Relaxed point defects in Be3Te3B7N7 (P1)

Each is one defect in a periodic cell, named by the atoms that it adds and removes. Nearby atoms may have rearranged, and its site needn't be the most stable one. Unless it was free, the lattice is the bulk crystal's, which may come from another functional.

One interstitial H atom (B112Be48HN112Te48, charge +1), relaxed in r2SCAN+rVV10:
321
Lattice="8.597 -5.0334 0.063 8.597 5.0336 -0.062 0.0043 -0.6426 49.5683" pbc="T T T"
Be 3.822 0.076 0.159
Be 8.122 0.076 0.159
Be 12.418 0.075 0.16
Be 16.717 0.077 0.159
Be 5.972 2.217 1.726
Be 10.271 2.217 1.726
Be 5.972 -2.816 1.788
Be 10.272 -2.816 1.789
Te 8.124 3.475 1.816
Te 3.824 -1.559 1.88
Te 8.123 -1.559 1.879
Te 12.422 -1.556 1.88
Te 10.271 -4.055 3.931
Be 12.419 -0.25 3.93
Be 3.822 -0.248 3.929
Be 8.12 -0.25 3.929
Be 16.718 -0.249 3.929
Te 5.97 0.976 3.865
Te 10.272 0.982 3.867
Te 14.565 0.98 3.864
Be 5.973 2.291 5.912
Be 10.272 2.292 5.915
Te 8.124 3.514 5.935
Be 5.973 -2.741 5.976
Be 10.272 -2.741 5.977
Te 3.821 -1.52 5.99
Te 8.125 -1.519 5.998
Te 12.418 -1.518 5.993
Be 3.823 -0.199 8.022
Be 8.123 -0.199 8.021
Be 12.42 -0.2 8.022
Be 16.719 -0.198 8.021
Te 5.974 1.022 8.007
Te 10.27 1.02 8.004
Te 14.572 1.022 8.009
Te 10.269 -4.011 8.067
Be 5.974 2.344 10.038
Be 10.272 2.343 10.038
Te 8.123 3.563 10.04
Be 5.975 -2.689 10.1
Be 10.273 -2.69 10.098
Te 3.826 -1.469 10.107
Te 8.123 -1.468 10.102
Te 12.424 -1.467 10.105
Be 3.825 -0.148 12.131
Be 8.123 -0.149 12.131
Be 12.423 -0.149 12.132
Be 16.72 -0.15 12.132
Te 5.976 1.069 12.127
Te 10.272 1.071 12.125
Te 14.572 1.072 12.125
Te 10.273 -3.964 12.186
Be 5.977 2.391 14.146
Be 10.276 2.389 14.149
Be 5.978 -2.644 14.209
Be 10.276 -2.641 14.205
Te 3.828 -1.424 14.225
Te 8.126 -1.42 14.228
Te 12.425 -1.423 14.228
Te 8.125 3.609 14.163
Te 5.976 1.121 16.236
Te 10.276 1.121 16.237
Te 14.573 1.122 16.237
Te 10.276 -3.912 16.292
Be 3.83 -0.105 16.253
Be 8.125 -0.101 16.256
Be 12.427 -0.104 16.254
Be 16.722 -0.103 16.255
Be 5.982 2.434 18.243
Be 10.278 2.44 18.24
Be 5.976 -2.598 18.305
Be 10.278 -2.596 18.288
Te 8.132 3.664 18.308
Te 3.83 -1.369 18.368
Te 8.133 -1.374 18.365
Te 12.426 -1.371 18.364
Te 10.278 -3.858 20.391
Be 3.832 -0.076 20.446
Be 8.133 -0.079 20.438
Be 12.424 -0.078 20.439
Be 16.723 -0.075 20.444
Te 5.985 1.179 20.358
Te 10.28 1.181 20.35
Te 14.573 1.177 20.355
Be 10.285 -2.144 21.988
Be 5.988 2.85 22.011
Be 10.284 2.846 22.014
Be 5.976 -2.185 22.074
Te 8.138 3.866 22.612
Te 3.83 -1.17 22.674
Te 8.138 -1.181 22.682
Te 12.428 -1.178 22.676
H 10.224 -3.107 24.748
N 10.246 -3.113 25.791
B 2.395 0.607 26.031
B 8.749 -3.11 26.116
B 10.993 -1.795 26.078
N 1.652 -0.598 26.093
B 8.807 -0.585 26.136
N 10.249 -0.589 26.101
N 3.798 0.664 26.144
B 10.967 0.677 26.139
B 4.517 1.924 26.139
N 5.946 1.924 26.136
B 8.81 1.924 26.137
N 10.247 1.924 26.12
B 6.662 3.183 26.139
N 8.099 3.183 26.143
B 10.967 3.171 26.114
B 8.807 4.432 26.071
N 8.098 -4.366 26.205
N 5.949 -3.109 26.217
N 3.8 -1.852 26.223
B 6.653 -1.85 26.214
N 8.099 -1.853 26.196
N 12.395 -1.849 26.204
B 4.518 -0.603 26.19
N 5.949 -0.593 26.189
B 13.114 -0.582 26.195
N 14.546 -0.592 26.189
B 6.662 0.664 26.161
N 8.099 0.665 26.156
N 12.397 0.668 26.177
B 15.249 0.665 26.172
B 13.109 1.924 26.169
N 2.345 0.714 29.342
N 4.494 1.972 29.346
N 6.643 3.231 29.343
N 10.942 3.231 29.333
N 8.793 4.489 29.315
B 8.079 -4.32 29.437
B 5.93 -3.061 29.434
N 8.793 -3.061 29.396
B 10.229 -3.061 29.412
B 3.781 -1.803 29.414
N 6.643 -1.803 29.404
B 8.079 -1.801 29.406
N 10.942 -1.803 29.376
B 12.379 -1.802 29.404
B 1.632 -0.545 29.385
N 4.494 -0.544 29.386
B 5.931 -0.544 29.402
N 8.793 -0.544 29.378
B 10.229 -0.543 29.387
N 13.091 -0.544 29.388
B 14.528 -0.544 29.403
B 3.783 0.714 29.372
N 6.643 0.714 29.373
B 8.08 0.715 29.382
N 10.942 0.714 29.365
B 12.378 0.715 29.384
N 15.241 0.714 29.372
B 5.931 1.973 29.369
N 8.793 1.972 29.355
B 10.229 1.973 29.364
N 13.091 1.972 29.361
B 8.08 3.23 29.351
N 3.783 -1.773 32.647
N 8.081 -1.773 32.647
N 12.38 -1.773 32.647
B 0.197 -0.515 32.642
N 1.633 -0.515 32.631
B 4.495 -0.515 32.641
N 5.932 -0.515 32.631
B 8.794 -0.515 32.642
N 10.231 -0.515 32.632
B 13.092 -0.515 32.642
N 14.529 -0.515 32.631
B 2.346 0.743 32.625
N 3.783 0.744 32.613
B 6.645 0.743 32.626
N 8.081 0.744 32.615
B 10.943 0.744 32.626
N 12.38 0.744 32.614
B 4.496 2.002 32.61
N 5.932 2.002 32.599
B 8.794 2.002 32.611
N 10.23 2.002 32.6
B 6.645 3.26 32.595
N 8.081 3.26 32.585
B 6.645 -4.29 32.688
N 8.081 -4.29 32.677
B 4.495 -3.032 32.673
N 5.932 -3.032 32.662
B 8.794 -3.032 32.673
N 10.23 -3.032 32.66
B 2.346 -1.773 32.658
B 6.645 -1.773 32.657
B 10.943 -1.773 32.658
N 6.638 3.291 35.837
B 8.074 3.291 35.845
N 6.638 -4.259 35.931
B 8.074 -4.259 35.939
N 4.489 -3.001 35.914
B 5.925 -3.001 35.923
N 8.787 -3.001 35.916
B 10.224 -3 35.924
N 2.34 -1.742 35.9
B 3.776 -1.742 35.908
N 6.638 -1.742 35.899
B 8.074 -1.742 35.908
N 10.937 -1.742 35.9
B 12.373 -1.742 35.908
N 0.19 -0.484 35.884
B 1.627 -0.484 35.893
N 4.489 -0.484 35.883
B 5.925 -0.484 35.892
N 8.787 -0.484 35.884
B 10.224 -0.484 35.893
N 13.086 -0.484 35.884
B 14.522 -0.484 35.892
N 2.339 0.774 35.868
B 3.776 0.774 35.877
N 6.638 0.774 35.868
B 8.075 0.775 35.876
N 10.936 0.774 35.868
B 12.373 0.775 35.877
N 4.489 2.033 35.852
B 5.925 2.033 35.861
N 8.787 2.033 35.853
B 10.224 2.033 35.861
B 0.211 -0.441 39.147
N 1.647 -0.441 39.141
B 4.509 -0.441 39.148
N 5.945 -0.441 39.142
B 8.807 -0.441 39.147
N 10.244 -0.44 39.141
B 13.106 -0.441 39.148
N 14.542 -0.44 39.142
B 2.36 0.818 39.132
N 3.796 0.818 39.125
B 6.658 0.818 39.132
N 8.095 0.818 39.126
B 10.957 0.818 39.132
N 12.393 0.818 39.126
B 4.509 2.076 39.116
N 5.945 2.076 39.11
B 8.807 2.076 39.116
N 10.244 2.076 39.111
B 6.658 3.335 39.101
N 8.095 3.335 39.093
B 6.658 -4.216 39.195
N 8.095 -4.216 39.188
B 4.509 -2.957 39.179
N 5.945 -2.957 39.173
B 8.807 -2.957 39.179
N 10.244 -2.957 39.172
B 2.36 -1.699 39.163
N 3.796 -1.699 39.156
B 6.658 -1.699 39.163
N 8.095 -1.699 39.156
B 10.957 -1.699 39.163
N 12.393 -1.699 39.156
N 4.497 -2.916 42.448
N 8.795 -2.916 42.448
N 13.094 -2.915 42.449
N 2.348 -1.657 42.432
B 3.784 -1.657 42.435
N 6.646 -1.657 42.432
B 8.083 -1.657 42.435
N 10.945 -1.657 42.432
B 12.381 -1.657 42.435
N 15.243 -1.657 42.433
B 1.635 -0.399 42.42
N 4.497 -0.399 42.417
B 5.933 -0.399 42.42
N 8.795 -0.399 42.417
B 10.232 -0.399 42.42
N 13.094 -0.399 42.417
B 14.531 -0.399 42.421
B 3.784 0.86 42.404
N 6.646 0.859 42.4
B 8.083 0.86 42.404
N 10.945 0.86 42.4
B 12.381 0.86 42.404
B 5.933 2.118 42.389
N 8.795 2.118 42.386
B 10.232 2.118 42.389
B 8.083 3.376 42.373
N 8.795 -5.432 42.479
N 6.646 -4.174 42.463
B 8.083 -4.174 42.466
N 10.945 -4.174 42.462
B 5.933 -2.915 42.452
B 10.232 -2.915 42.451
N 5.955 2.164 45.645
N 10.254 2.164 45.644
B 8.818 -5.386 45.749
B 6.668 -4.128 45.727
N 8.105 -4.128 45.744
B 10.966 -4.128 45.727
B 4.52 -2.87 45.728
N 5.955 -2.87 45.707
B 8.818 -2.871 45.728
N 10.254 -2.87 45.707
B 13.117 -2.87 45.729
B 2.369 -1.612 45.699
N 3.806 -1.611 45.729
B 6.667 -1.612 45.7
N 8.105 -1.611 45.729
B 10.966 -1.612 45.699
N 12.403 -1.611 45.729
B 15.264 -1.612 45.7
N 1.657 -0.354 45.659
B 4.519 -0.353 45.687
N 5.955 -0.354 45.66
B 8.818 -0.353 45.687
N 10.254 -0.354 45.659
B 13.116 -0.353 45.687
N 14.552 -0.354 45.66
N 3.806 0.905 45.681
B 6.668 0.905 45.665
N 8.104 0.905 45.681
B 10.966 0.905 45.665
N 12.403 0.905 45.682
B 8.818 2.163 45.666
N 8.105 3.422 45.667
Te 5.977 0.43 49.132
Te 10.275 0.428 49.132
Te 14.573 0.429 49.136
Te 10.274 -4.605 49.193

One interstitial H atom (B112Be48HN112Te48, charge -1), loosely relaxed in r2SCAN+rVV10:
321
Lattice="8.597 -5.0334 0.063 8.597 5.0336 -0.062 0.0043 -0.6426 49.5683" pbc="T T T"
Be 3.842 0.124 0.195
Be 12.46 0.124 0.194
Be 16.746 0.137 0.213
Be 5.979 2.225 1.715
Be 10.323 2.228 1.717
Be 6.033 -2.759 1.807
Be 10.264 -2.762 1.806
Te 8.154 3.472 1.822
Te 3.852 -1.526 1.918
Te 8.153 -1.492 1.894
Te 12.44 -1.527 1.918
Te 10.297 -4.032 3.948
Be 3.852 -0.215 3.939
Be 8.149 -0.225 3.916
Be 12.443 -0.216 3.939
Be 16.746 -0.236 3.917
Te 6.001 1.011 3.89
Te 10.293 1.006 3.884
Te 14.594 0.996 3.894
Be 5.995 2.31 5.921
Be 10.3 2.312 5.923
Be 6.006 -2.724 5.975
Be 10.289 -2.725 5.98
Te 3.854 -1.5 6.018
Te 8.145 -1.494 6.011
Te 12.445 -1.5 6.016
Te 8.143 3.536 5.951
Be 3.851 -0.182 8.032
Be 8.144 -0.185 8.024
Be 12.443 -0.181 8.032
Be 16.742 -0.181 8.032
Te 5.998 1.044 8.031
Te 10.294 1.038 8.033
Te 14.594 1.04 8.027
Te 10.295 -3.997 8.092
Be 5.997 2.357 10.047
Be 10.296 2.361 10.05
Be 5.997 -2.676 10.11
Be 10.297 -2.675 10.111
Te 3.847 -1.454 10.125
Te 8.141 -1.455 10.125
Te 12.446 -1.457 10.127
Te 8.142 3.578 10.061
Be 3.845 -0.137 12.148
Be 8.146 -0.135 12.147
Be 12.442 -0.135 12.149
Be 16.742 -0.135 12.148
Te 5.993 1.087 12.143
Te 10.295 1.089 12.146
Te 14.59 1.085 12.142
Te 10.296 -3.942 12.209
Be 5.994 -2.63 14.228
Be 10.293 -2.63 14.231
Te 3.846 -1.407 14.243
Te 8.144 -1.41 14.246
Te 12.443 -1.41 14.241
Be 5.996 2.405 14.165
Be 10.292 2.405 14.168
Te 8.143 3.622 14.181
Te 5.995 1.13 16.247
Te 14.593 1.133 16.249
Te 10.291 -3.9 16.318
Be 3.845 -0.092 16.273
Be 8.144 -0.09 16.276
Be 12.441 -0.091 16.274
Be 16.741 -0.092 16.277
Te 10.291 1.132 16.256
Be 5.996 -2.58 18.327
Be 10.292 -2.582 18.327
Be 5.996 2.453 18.264
Be 10.293 2.453 18.264
Te 8.146 3.684 18.315
Te 8.146 -1.352 18.375
Te 3.84 -1.35 18.377
Te 12.439 -1.348 18.379
Te 10.293 -3.844 20.423
Te 5.995 1.193 20.366
Te 10.292 1.189 20.359
Te 14.592 1.187 20.364
Be 3.844 -0.066 20.468
Be 8.142 -0.066 20.466
Be 12.441 -0.065 20.468
Be 16.739 -0.067 20.467
Be 5.995 2.87 22.028
Be 10.29 2.871 22.031
Be 5.995 -2.165 22.09
Be 10.291 -2.163 22.093
Te 8.14 3.874 22.61
Te 3.846 -1.159 22.674
Te 8.143 -1.158 22.675
Te 12.446 -1.159 22.671
N 5.956 -3.113 26.134
N 10.254 -3.113 26.134
B 6.669 -1.854 26.141
B 10.968 -1.854 26.142
N 1.657 -0.597 26.118
B 4.519 -0.596 26.131
N 5.956 -0.597 26.118
B 8.817 -0.596 26.132
N 10.254 -0.597 26.118
B 13.116 -0.596 26.132
N 14.553 -0.597 26.119
B 2.371 0.661 26.101
N 3.806 0.663 26.126
B 6.67 0.661 26.101
N 8.105 0.663 26.126
B 10.968 0.661 26.102
N 12.403 0.663 26.126
B 15.267 0.661 26.102
B 4.518 1.92 26.098
N 5.956 1.92 26.072
B 8.817 1.92 26.099
N 10.254 1.92 26.072
B 13.115 1.92 26.099
B 6.669 3.179 26.079
N 8.105 3.178 26.108
B 10.968 3.179 26.079
B 8.817 4.437 26.069
N 8.105 -4.371 26.189
B 8.817 -3.113 26.161
N 3.806 -1.855 26.171
N 8.105 -1.855 26.171
N 12.403 -1.855 26.171
N 4.493 1.968 29.34
B 5.929 1.968 29.34
N 8.791 1.968 29.34
B 10.227 1.968 29.34
N 13.09 1.968 29.34
N 6.642 3.226 29.324
B 8.078 3.227 29.324
N 10.94 3.227 29.324
N 8.791 4.485 29.31
B 8.078 -4.323 29.418
B 5.929 -3.065 29.403
N 8.791 -3.065 29.403
B 10.228 -3.065 29.403
B 3.78 -1.807 29.386
N 6.642 -1.807 29.386
B 8.078 -1.807 29.386
N 10.94 -1.807 29.387
B 12.377 -1.807 29.387
B 1.63 -0.549 29.371
N 4.493 -0.549 29.372
B 5.929 -0.549 29.371
N 8.791 -0.549 29.372
B 10.227 -0.548 29.372
N 13.09 -0.549 29.373
B 14.526 -0.548 29.372
N 2.343 0.71 29.355
B 3.78 0.71 29.355
N 6.642 0.71 29.355
B 8.078 0.71 29.355
N 10.94 0.71 29.355
B 12.377 0.71 29.355
N 15.239 0.71 29.355
B 2.341 -1.783 32.65
N 3.777 -1.783 32.647
B 6.639 -1.783 32.649
N 8.076 -1.783 32.646
B 10.938 -1.783 32.65
N 12.374 -1.783 32.648
B 0.191 -0.525 32.634
N 1.628 -0.525 32.632
B 4.49 -0.525 32.633
N 5.926 -0.525 32.632
B 8.788 -0.525 32.633
N 10.225 -0.525 32.632
B 13.087 -0.525 32.634
N 14.523 -0.525 32.633
B 2.341 0.733 32.618
N 3.777 0.734 32.614
B 6.639 0.733 32.618
N 8.075 0.734 32.615
B 10.938 0.734 32.618
N 12.374 0.734 32.615
B 4.49 1.992 32.602
N 5.926 1.992 32.601
B 8.788 1.992 32.603
N 10.225 1.992 32.601
B 6.639 3.25 32.588
N 8.075 3.25 32.585
B 6.639 -4.3 32.681
N 8.076 -4.3 32.678
B 4.49 -3.042 32.665
N 5.926 -3.041 32.663
B 8.788 -3.042 32.665
N 10.225 -3.041 32.663
N 6.636 3.283 35.841
B 8.073 3.283 35.846
N 6.637 -4.267 35.935
B 8.073 -4.267 35.94
N 4.487 -3.009 35.919
B 5.924 -3.009 35.924
N 8.786 -3.009 35.92
B 10.222 -3.009 35.924
N 2.338 -1.751 35.903
B 3.774 -1.751 35.908
N 6.636 -1.751 35.904
B 8.073 -1.751 35.909
N 10.935 -1.751 35.904
B 12.371 -1.751 35.908
N 0.189 -0.493 35.887
B 1.625 -0.492 35.892
N 4.487 -0.492 35.887
B 5.924 -0.492 35.893
N 8.786 -0.492 35.888
B 10.222 -0.492 35.893
N 13.084 -0.492 35.888
B 14.521 -0.492 35.893
N 2.338 0.766 35.872
B 3.774 0.766 35.876
N 6.636 0.766 35.872
B 8.073 0.766 35.877
N 10.935 0.766 35.872
B 12.371 0.766 35.877
N 4.487 2.024 35.856
B 5.924 2.024 35.861
N 8.786 2.024 35.856
B 10.222 2.025 35.861
N 1.646 -0.448 39.145
N 5.944 -0.448 39.146
N 10.243 -0.448 39.146
N 14.542 -0.448 39.146
B 2.359 0.81 39.138
N 3.795 0.811 39.13
B 6.657 0.81 39.138
N 8.094 0.81 39.131
B 10.956 0.81 39.138
N 12.392 0.811 39.13
B 4.508 2.069 39.121
N 5.944 2.069 39.114
B 8.807 2.069 39.121
N 10.243 2.069 39.114
B 6.657 3.327 39.105
N 8.094 3.327 39.097
B 6.657 -4.223 39.201
N 8.094 -4.223 39.194
B 4.508 -2.965 39.184
N 5.945 -2.965 39.178
B 8.807 -2.965 39.186
N 10.243 -2.965 39.178
B 2.359 -1.706 39.168
N 3.795 -1.706 39.161
B 6.657 -1.706 39.171
N 8.094 -1.706 39.164
B 10.956 -1.706 39.17
N 12.392 -1.706 39.161
B 0.21 -0.448 39.152
B 4.508 -0.448 39.153
B 8.807 -0.448 39.155
B 13.105 -0.448 39.153
N 4.495 -2.923 42.448
N 8.794 -2.923 42.436
N 2.346 -1.665 42.432
B 3.783 -1.664 42.441
N 6.645 -1.665 42.421
B 8.081 -1.664 42.433
N 10.943 -1.665 42.429
B 12.379 -1.664 42.442
N 15.242 -1.665 42.433
B 1.633 -0.406 42.424
N 4.495 -0.406 42.416
B 5.932 -0.406 42.421
N 8.794 -0.406 42.405
B 10.23 -0.406 42.421
N 13.092 -0.406 42.419
B 14.529 -0.406 42.426
B 3.783 0.852 42.41
N 6.645 0.852 42.396
B 8.081 0.852 42.403
N 10.943 0.852 42.399
B 12.38 0.853 42.411
B 5.932 2.111 42.395
N 8.794 2.111 42.383
B 10.231 2.111 42.394
B 8.081 3.369 42.376
N 8.794 -5.44 42.476
N 6.645 -4.181 42.457
B 8.081 -4.181 42.465
N 10.943 -4.181 42.461
B 5.932 -2.923 42.452
B 10.23 -2.923 42.452
N 13.092 -2.923 42.451
B 6.663 -1.618 45.643
N 8.096 -1.618 45.571
N 5.946 -0.36 45.638
B 8.808 -0.363 45.629
N 10.245 -0.36 45.641
N 8.096 0.899 45.647
N 5.947 2.158 45.645
N 10.245 2.158 45.646
B 8.809 -5.39 45.743
B 6.66 -4.132 45.711
N 8.096 -4.134 45.699
B 10.957 -4.132 45.734
B 4.513 -2.876 45.735
N 5.947 -2.875 45.676
B 8.808 -2.872 45.666
N 10.245 -2.875 45.679
B 13.108 -2.876 45.744
B 2.36 -1.618 45.712
N 3.798 -1.617 45.736
B 10.956 -1.618 45.697
N 12.394 -1.617 45.739
B 15.256 -1.618 45.705
N 1.648 -0.36 45.657
B 4.512 -0.358 45.699
B 13.108 -0.358 45.703
N 14.544 -0.36 45.659
N 3.797 0.9 45.691
B 6.659 0.898 45.656
B 10.957 0.899 45.681
N 12.395 0.9 45.692
B 8.81 2.156 45.664
N 8.096 3.417 45.663
H 8.161 -1.917 48.324
Te 10.298 -4.566 49.234
Te 5.964 0.42 49.189
Te 10.342 0.423 49.199
Te 14.614 0.466 49.162
Be 8.155 -0.967 49.294

One interstitial H atom (B112Be48HN112Te48, atomic moments summing to 0.6 μB), relaxed in r2SCAN+rVV10:
321
Lattice="8.597 -5.0334 0.063 8.597 5.0336 -0.062 0.0043 -0.6426 49.5683" pbc="T T T"
Be 3.83 0.157 0.17
Be 8.13 0.156 0.17
Be 12.427 0.156 0.17
Be 16.728 0.157 0.17
Be 5.982 2.29 1.742
Be 10.28 2.292 1.74
Be 5.982 -2.743 1.804
Be 10.28 -2.741 1.805
Te 8.13 3.555 1.827
Te 3.834 -1.481 1.889
Te 8.132 -1.478 1.89
Te 12.431 -1.481 1.89
Te 10.281 -3.97 3.934
Be 3.831 -0.168 3.946
Be 8.129 -0.168 3.942
Be 12.428 -0.167 3.947
Be 16.727 -0.167 3.943
Te 5.98 1.061 3.874
Te 10.28 1.062 3.872
Te 14.577 1.059 3.875
Be 5.979 2.366 5.93
Be 10.28 2.365 5.929
Te 8.132 3.591 5.934
Be 5.981 -2.669 5.993
Be 10.28 -2.67 5.993
Te 3.83 -1.442 6.003
Te 8.133 -1.443 5.998
Te 12.427 -1.442 6.001
Be 3.83 -0.117 8.041
Be 8.128 -0.122 8.04
Be 12.427 -0.118 8.04
Be 16.726 -0.121 8.04
Te 5.979 1.102 8.015
Te 10.279 1.105 8.017
Te 14.577 1.102 8.016
Te 10.28 -3.931 8.075
Te 8.132 3.635 10.05
Be 5.982 -2.614 10.119
Be 10.28 -2.616 10.119
Te 3.835 -1.397 10.109
Te 8.134 -1.397 10.111
Te 12.43 -1.395 10.11
Be 5.983 2.42 10.057
Be 10.28 2.418 10.062
Te 5.981 1.148 12.133
Te 10.282 1.147 12.132
Te 14.576 1.146 12.133
Te 10.283 -3.885 12.193
Be 3.835 -0.078 12.157
Be 8.131 -0.076 12.156
Be 12.429 -0.077 12.153
Be 16.727 -0.077 12.161
Be 5.986 -2.567 14.239
Be 10.282 -2.565 14.235
Te 8.134 -1.35 14.221
Te 12.432 -1.352 14.221
Te 3.833 -1.349 14.231
Be 5.985 2.467 14.178
Be 10.283 2.467 14.184
Te 8.136 3.686 14.169
Te 5.986 1.182 16.239
Te 10.281 1.183 16.243
Te 14.582 1.183 16.237
Te 10.283 -3.848 16.3
Be 3.835 -0.039 16.295
Be 8.131 -0.04 16.282
Be 12.433 -0.039 16.281
Be 16.731 -0.04 16.295
Be 5.979 -2.532 18.341
Te 8.129 -1.299 18.35
Be 5.988 2.501 18.281
Be 10.281 2.482 18.296
Te 8.143 3.732 18.309
Be 10.279 -2.529 18.352
Te 3.828 -1.306 18.37
Te 12.441 -1.299 18.352
Te 5.996 1.211 20.34
Te 14.566 1.221 20.339
Te 10.279 -3.778 20.39
Te 10.277 1.198 20.376
Be 8.144 -5.029 20.542
Be 8.127 -0.061 20.488
Be 12.431 -0.053 20.491
Be 3.808 0.001 20.477
Be 6.03 2.895 22.039
Be 10.276 2.926 22.021
Be 5.926 -2.133 22.104
Be 10.253 -2.616 22.575
Te 12.459 -1.261 22.57
Te 8.095 -1.249 22.58
Te 8.148 3.935 22.594
Te 3.806 -1.101 22.659
H 10.274 -3.574 23.529
B 6.66 0.605 26.049
N 5.946 1.864 26.017
N 10.245 1.865 26.031
B 13.107 1.864 26.048
B 6.66 3.123 26.033
N 5.947 -3.169 26.082
N 3.798 -1.911 26.134
B 6.661 -1.91 26.099
N 8.096 -1.911 26.148
N 12.394 -1.91 26.144
N 1.648 -0.651 26.137
B 4.509 -0.65 26.106
N 5.946 -0.653 26.067
B 8.809 -0.653 26.107
N 10.245 -0.653 26.108
B 13.107 -0.653 26.081
N 14.544 -0.653 26.062
B 2.36 0.61 26.15
N 3.797 0.607 26.126
N 8.096 0.606 26.065
B 10.958 0.604 26.063
N 12.394 0.606 26.06
B 15.259 0.606 26.065
B 4.508 1.864 26.074
B 8.808 1.864 26.057
N 8.096 3.123 26.07
B 10.958 3.125 26.062
B 8.809 4.384 26.07
N 8.096 -4.426 26.188
B 8.812 -3.169 26.196
B 10.957 -1.913 26.174
N 10.245 -3.166 26.257
N 6.634 0.679 29.344
B 8.07 0.68 29.346
B 12.369 0.68 29.348
N 15.231 0.68 29.349
N 4.484 1.938 29.337
B 5.921 1.938 29.33
N 8.783 1.938 29.333
B 10.219 1.938 29.335
N 13.081 1.938 29.332
N 6.634 3.196 29.314
B 8.07 3.197 29.317
N 10.932 3.196 29.324
N 8.783 4.455 29.311
B 8.07 -4.354 29.418
B 5.921 -3.095 29.395
N 8.783 -3.095 29.409
B 10.219 -3.095 29.408
B 3.772 -1.837 29.382
N 6.634 -1.837 29.38
B 8.07 -1.837 29.384
N 10.932 -1.837 29.392
B 12.368 -1.837 29.385
B 1.622 -0.578 29.375
N 4.484 -0.579 29.369
B 5.921 -0.579 29.363
N 8.783 -0.579 29.368
B 10.219 -0.579 29.37
N 13.082 -0.579 29.365
B 14.518 -0.578 29.363
N 2.335 0.679 29.365
B 3.772 0.68 29.356
N 10.932 0.68 29.35
N 1.627 -0.536 32.636
B 4.489 -0.536 32.635
N 5.925 -0.536 32.638
B 8.787 -0.536 32.637
N 10.224 -0.536 32.638
B 13.086 -0.536 32.637
N 14.522 -0.536 32.638
B 2.339 0.722 32.618
N 3.776 0.723 32.619
B 6.638 0.722 32.621
N 8.075 0.723 32.623
B 10.936 0.723 32.622
N 12.373 0.723 32.624
B 15.235 0.722 32.62
B 4.489 1.981 32.604
N 5.925 1.981 32.606
B 8.787 1.981 32.606
N 10.224 1.981 32.608
B 13.086 1.981 32.606
B 6.638 3.239 32.589
N 8.075 3.239 32.591
B 10.936 3.239 32.59
B 8.787 4.498 32.572
N 8.074 -4.311 32.682
N 5.925 -3.053 32.669
B 8.787 -3.053 32.666
N 10.224 -3.053 32.667
N 3.776 -1.794 32.654
B 6.638 -1.794 32.652
N 8.074 -1.794 32.653
B 10.936 -1.794 32.651
N 12.373 -1.794 32.654
N 6.637 3.278 35.846
B 8.073 3.278 35.845
N 6.637 -4.272 35.94
B 8.073 -4.272 35.938
N 4.487 -3.014 35.924
B 5.924 -3.014 35.923
N 8.786 -3.014 35.924
B 10.222 -3.014 35.923
N 2.338 -1.756 35.908
B 3.775 -1.756 35.907
N 6.637 -1.756 35.908
B 8.073 -1.756 35.907
N 10.935 -1.756 35.908
B 12.372 -1.755 35.908
N 0.189 -0.497 35.892
B 1.625 -0.497 35.891
N 4.488 -0.497 35.893
B 5.924 -0.497 35.892
N 8.786 -0.497 35.893
B 10.222 -0.497 35.892
N 13.085 -0.497 35.894
B 14.521 -0.497 35.893
N 2.338 0.761 35.876
B 3.775 0.761 35.876
N 6.637 0.761 35.878
B 8.073 0.761 35.877
N 10.935 0.761 35.877
B 12.372 0.761 35.877
N 4.488 2.019 35.861
B 5.924 2.02 35.861
N 8.786 2.019 35.862
B 10.222 2.02 35.861
B 2.36 0.805 39.137
N 3.796 0.805 39.137
B 6.658 0.805 39.137
N 8.095 0.805 39.137
B 10.957 0.805 39.137
N 12.393 0.805 39.138
B 4.509 2.063 39.121
N 5.946 2.063 39.121
B 8.808 2.063 39.121
N 10.244 2.063 39.121
B 6.659 3.322 39.105
N 8.095 3.322 39.105
B 6.658 -4.229 39.2
N 8.095 -4.228 39.2
B 4.509 -2.97 39.183
N 5.946 -2.97 39.184
B 8.808 -2.97 39.184
N 10.244 -2.97 39.185
B 2.36 -1.712 39.167
N 3.796 -1.712 39.168
B 6.659 -1.712 39.168
N 8.095 -1.712 39.168
B 10.957 -1.712 39.168
N 12.393 -1.712 39.168
B 0.211 -0.454 39.152
N 1.647 -0.454 39.152
B 4.509 -0.454 39.152
N 5.946 -0.454 39.153
B 8.808 -0.454 39.152
N 10.244 -0.453 39.153
B 13.106 -0.454 39.153
N 14.543 -0.453 39.153
N 2.346 -1.676 42.445
B 3.782 -1.676 42.445
N 6.644 -1.676 42.446
B 8.081 -1.676 42.445
N 10.943 -1.676 42.446
B 12.379 -1.676 42.445
N 15.241 -1.676 42.446
B 1.633 -0.418 42.43
N 4.495 -0.418 42.431
B 5.931 -0.417 42.43
N 8.793 -0.418 42.431
B 10.23 -0.417 42.43
N 13.092 -0.418 42.431
B 14.528 -0.417 42.43
B 3.782 0.841 42.414
N 6.644 0.841 42.414
B 8.08 0.841 42.414
N 10.943 0.841 42.414
B 12.379 0.841 42.414
B 5.931 2.099 42.398
N 8.793 2.099 42.4
B 10.23 2.099 42.399
B 8.08 3.358 42.382
N 8.793 -5.451 42.494
N 6.644 -4.193 42.477
B 8.081 -4.193 42.477
N 10.943 -4.193 42.477
N 4.495 -2.934 42.462
B 5.931 -2.934 42.461
N 8.793 -2.934 42.462
B 10.23 -2.934 42.462
N 13.092 -2.934 42.463
B 6.671 -4.142 45.747
B 10.97 -4.142 45.748
B 4.523 -2.884 45.746
N 5.959 -2.884 45.726
B 8.822 -2.884 45.747
N 10.257 -2.884 45.727
B 13.12 -2.884 45.747
B 2.372 -1.626 45.719
N 3.809 -1.625 45.749
B 6.671 -1.626 45.719
N 8.108 -1.625 45.749
B 10.969 -1.626 45.72
N 12.406 -1.625 45.75
B 15.268 -1.626 45.719
N 1.66 -0.368 45.684
B 4.523 -0.367 45.707
N 5.959 -0.368 45.683
B 8.821 -0.367 45.707
N 10.257 -0.368 45.684
B 13.12 -0.367 45.707
N 14.556 -0.368 45.683
N 3.809 0.891 45.703
B 6.671 0.892 45.684
N 8.108 0.891 45.703
B 10.97 0.892 45.685
N 12.407 0.891 45.703
N 5.959 2.15 45.664
B 8.822 2.149 45.685
N 10.257 2.15 45.665
N 8.108 3.408 45.687
B 8.821 -5.4 45.77
N 8.108 -4.142 45.766
Te 10.283 0.506 49.146
Te 14.582 0.509 49.149
Te 10.283 -4.529 49.211
Te 5.984 0.509 49.15
